Relaxed surfaces of Y5GaS4 (I4/m)

Miller indices refer to the conventional cell with roughly a = 8.8 Å, c = 5.6 Å. A slab's termination, or an adsorbate's site, needn't be the most stable one. Unless it was free, the lattice is the bulk crystal's, which may come from another functional.

A (310) slab (4 Ga, 16 S and 20 Y atoms), relaxed in r2SCAN:
40
Lattice="5.6039 0 0 2.8019 14.0577 0 0 0 23.7732" pbc="T T F"
Ga 5.604 5.608 7.468
S 2.802 14.024 7.533
S 2.802 2.779 7.644
S 2.802 8.523 7.621
S 5.604 11.249 7.583
Y 2.802 0.017 7.796
Y 2.802 5.619 7.763
Y 5.604 8.436 7.808
Y 5.604 2.775 7.867
Y 2.802 11.265 7.904
Y 5.604 5.637 10.408
Ga 2.802 0 10.505
Y 2.802 2.807 10.502
S 2.802 5.61 10.487
Y 2.802 8.427 10.457
S 5.604 8.453 10.476
S 2.802 11.209 10.521
Y 5.604 11.252 10.51
Y 2.802 14.054 10.507
S 5.604 2.84 10.573
S 5.604 5.595 13.2
Y 2.802 0.008 13.316
S 2.802 2.825 13.287
Y 2.802 5.628 13.271
Ga 2.802 8.435 13.268
Y 5.604 8.438 13.266
Y 2.802 11.24 13.263
S 5.604 11.283 13.253
S 2.802 14.039 13.297
Y 5.604 2.798 13.366
Y 5.604 5.659 15.906
Y 5.604 11.227 15.869
Y 0 -0.001 15.965
Y 2.802 2.815 16.01
Y 2.802 8.417 15.977
S 2.802 5.656 16.129
S 5.604 8.468 16.241
S 2.802 11.244 16.19
S 5.604 13.969 16.153
Ga 5.604 2.827 16.305

A (001) slab (4 Ga, 16 S and 20 Y atoms), relaxed in r2SCAN:
40
Lattice="8.8909 0 0 0 8.8909 0 0 0 23.7058" pbc="T T F"
Ga 0 0 7.409
S 3.575 1.78 7.587
S 7.111 3.575 7.587
S 1.78 5.316 7.587
S 5.316 7.111 7.587
Y 6.232 0.889 7.79
Y 0.889 2.659 7.79
Y 4.445 4.445 7.809
Y 8.002 6.232 7.79
Y 2.659 8.002 7.79
Y 0 0 10.369
S 6.204 0.875 10.457
Y 3.553 1.783 10.478
S 0.875 2.687 10.457
Y 7.108 3.553 10.478
Ga 4.445 4.445 10.516
Y 1.783 5.338 10.478
S 8.016 6.204 10.457
Y 5.338 7.108 10.478
S 2.687 8.016 10.457
Ga 0 0 13.19
Y 6.229 0.893 13.228
S 3.57 1.758 13.248
Y 0.893 2.662 13.228
S 7.133 3.57 13.248
S 1.758 5.32 13.248
Y 7.998 6.229 13.228
S 5.32 7.133 13.248
Y 2.662 7.998 13.228
Y 4.445 4.445 13.337
Y 0 0 15.897
Y 3.557 1.787 15.916
Y 7.104 3.557 15.916
Y 1.787 5.334 15.916
Y 5.334 7.104 15.916
S 6.226 0.87 16.118
S 0.87 2.665 16.118
S 8.02 6.226 16.118
S 2.665 8.02 16.118
Ga 4.445 4.445 16.297

A (110) slab (2 Ga, 8 S and 10 Y atoms), relaxed in r2SCAN:
20
Lattice="5.6039 0 0 2.8019 6.2868 0 0 0 26.6406" pbc="T T F"
S 5.604 1.442 7.57
Y 2.802 1.451 7.832
S 2.802 3.809 8.932
Y 5.604 3.693 9.098
Ga 2.802 0.009 10.117
Y 5.604 0.014 10.126
Y 2.802 2.512 11.471
S 5.604 2.522 11.515
S 2.802 5.036 12.674
Y 5.604 5.057 12.691
Y 5.604 1.23 13.949
S 2.802 1.251 13.967
S 5.604 3.764 15.126
Y 2.802 3.775 15.169
Ga 2.802 6.278 16.524
Y 5.604 6.273 16.515
Y 5.604 2.594 17.542
S 2.802 2.478 17.709
Y 2.802 4.836 18.809
S 5.604 4.845 19.071

A (100) slab (3 Ga, 12 S and 15 Y atoms), relaxed in r2SCAN with the first 10 atoms held:
30
Lattice="5.6039 0 0 0 8.8909 0 0 0 27.7652" pbc="T T F"
Y 0 7.106 12.095
S 2.802 7.135 12.096
Ga 0 4.445 12.981
Y 2.802 4.445 12.981
Y 0 1.785 13.866
S 2.802 1.756 13.865
S 0 8.006 14.737
Y 2.802 8.006 14.765
Y 0 5.331 15.641
S 2.802 5.33 15.67
S 0 2.634 7.657
Y 2.802 2.576 7.798
Ga 2.802 8.819 8.421
Y 0 0.007 8.643
S 0 6.23 9.415
Y 2.802 6.263 9.571
Y 0 3.602 10.267
S 2.802 3.561 10.281
S 0 0.89 11.232
Y 2.802 0.878 11.182
S 0 2.665 16.468
Y 2.802 2.655 16.504
Ga 2.802 0 17.496
Y 0 8.866 17.509
Y 2.802 6.179 18.173
S 0 6.177 18.357
Y 0 3.525 18.958
S 2.802 3.671 19.231
Y 2.802 1.14 19.949
S 0 1.119 20.216

A (310) slab with N added as an adsorbate (3 Ga, 1 N, 12 S and 15 Y atoms), relaxed in RPBE with the first 20 atoms held:
31
Lattice="5.6563 0 0 2.8282 14.1936 0 0 0 21.0179" pbc="T T F"
Ga 5.656 5.687 6.172
S 2.828 14.153 6.24
S 2.828 2.803 6.315
S 5.656 11.357 6.338
S 2.828 8.607 6.448
Y 2.828 0.011 6.518
Y 2.828 5.695 6.501
Y 5.656 2.804 6.562
Y 5.656 8.543 6.616
Y 2.828 11.374 6.671
Y 2.828 2.832 9.221
S 5.656 2.864 9.219
S 2.828 5.664 9.224
Y 5.656 5.678 9.187
Y 0 0 9.259
Ga 2.828 0 9.259
Y 2.828 8.516 9.33
S 5.656 8.53 9.294
S 2.828 11.329 9.299
Y 5.656 11.362 9.297
Y 5.714 2.779 11.835
S 5.81 5.463 11.941
Y 2.732 11.504 11.935
Y 2.822 0.009 12.004
Y 2.974 5.771 12.094
S 2.89 2.839 12.171
Y 5.349 8.5 12.153
S 5.567 11.43 12.178
S 5.666 0.059 12.31
Ga 2.537 8.705 12.571
N 3.777 7.4 13.202

A (310) slab (3 Ga, 12 S and 15 Y atoms), relaxed in RPBE with the first 20 atoms held:
30
Lattice="5.6563 0 0 2.8282 14.1936 0 0 0 21.0179" pbc="T T F"
Ga 5.656 5.687 6.172
S 2.828 14.153 6.24
S 2.828 2.803 6.315
S 5.656 11.357 6.338
S 2.828 8.607 6.448
Y 2.828 0.011 6.518
Y 2.828 5.695 6.501
Y 5.656 2.804 6.562
Y 5.656 8.543 6.616
Y 2.828 11.374 6.671
Y 2.828 2.832 9.221
S 5.656 2.864 9.219
S 2.828 5.664 9.224
Y 5.656 5.678 9.187
Y 0 0 9.259
Ga 2.828 0 9.259
Y 2.828 8.516 9.33
S 5.656 8.53 9.294
S 2.828 11.329 9.299
Y 5.656 11.362 9.297
Y 5.659 2.82 11.842
Y 2.834 5.642 11.904
Y 5.669 8.496 12.02
Y 2.835 11.381 11.952
Y 5.66 14.179 11.996
S 5.661 5.584 12.067
S 2.832 2.832 12.187
S 5.664 11.39 12.206
S 5.66 0.038 12.285
Ga 2.844 8.497 12.337

A (001) slab with N added as an adsorbate (3 Ga, 1 N, 12 S and 15 Y atoms), relaxed in RPBE with the first 20 atoms held:
31
Lattice="8.9768 0 0 0 8.9768 0 0 0 20.9563" pbc="T T F"
Ga 4.488 4.488 6.199
S 6.286 0.886 6.3
S 0.886 2.691 6.3
S 8.091 6.286 6.3
S 2.691 8.091 6.3
Y 0 0 6.498
Y 3.592 1.786 6.551
Y 7.19 3.592 6.551
Y 1.786 5.385 6.551
Y 5.385 7.19 6.551
Ga 0 0 9.228
Y 6.288 0.893 9.228
S 3.606 1.771 9.228
Y 0.893 2.688 9.228
S 7.206 3.606 9.228
Y 4.488 4.488 9.228
S 1.771 5.371 9.228
Y 8.084 6.288 9.228
S 5.371 7.206 9.228
Y 2.688 8.084 9.228
Y 0.041 0.017 11.947
Y 1.673 5.456 11.896
Y 5.387 7.256 11.884
S 6.4 0.744 12.013
Y 3.698 1.924 12.088
S 0.852 2.734 12.141
Y 6.992 3.56 12.107
S 2.71 8.142 12.127
S 8.045 6.31 12.157
Ga 4.331 4.737 12.566
N 5.156 3.102 13.13

A (001) slab (3 Ga, 12 S and 15 Y atoms), relaxed in RPBE with the first 20 atoms held:
30
Lattice="8.9768 0 0 0 8.9768 0 0 0 20.9563" pbc="T T F"
Ga 4.488 4.488 6.199
S 6.286 0.886 6.3
S 0.886 2.691 6.3
S 8.091 6.286 6.3
S 2.691 8.091 6.3
Y 0 0 6.498
Y 3.592 1.786 6.551
Y 7.19 3.592 6.551
Y 1.786 5.385 6.551
Y 5.385 7.19 6.551
Ga 0 0 9.228
Y 6.288 0.893 9.228
S 3.606 1.771 9.228
Y 0.893 2.688 9.228
S 7.206 3.606 9.228
Y 4.488 4.488 9.228
S 1.771 5.371 9.228
Y 8.084 6.288 9.228
S 5.371 7.206 9.228
Y 2.688 8.084 9.228
Y 3.599 1.776 11.905
Y 7.202 3.581 11.905
Y 1.801 5.377 11.905
Y 5.395 7.176 11.904
Y 0.013 8.966 11.953
S 6.298 0.872 12.156
S 0.894 2.68 12.157
S 8.106 6.277 12.157
S 2.7 8.083 12.157
Ga 4.499 4.477 12.276
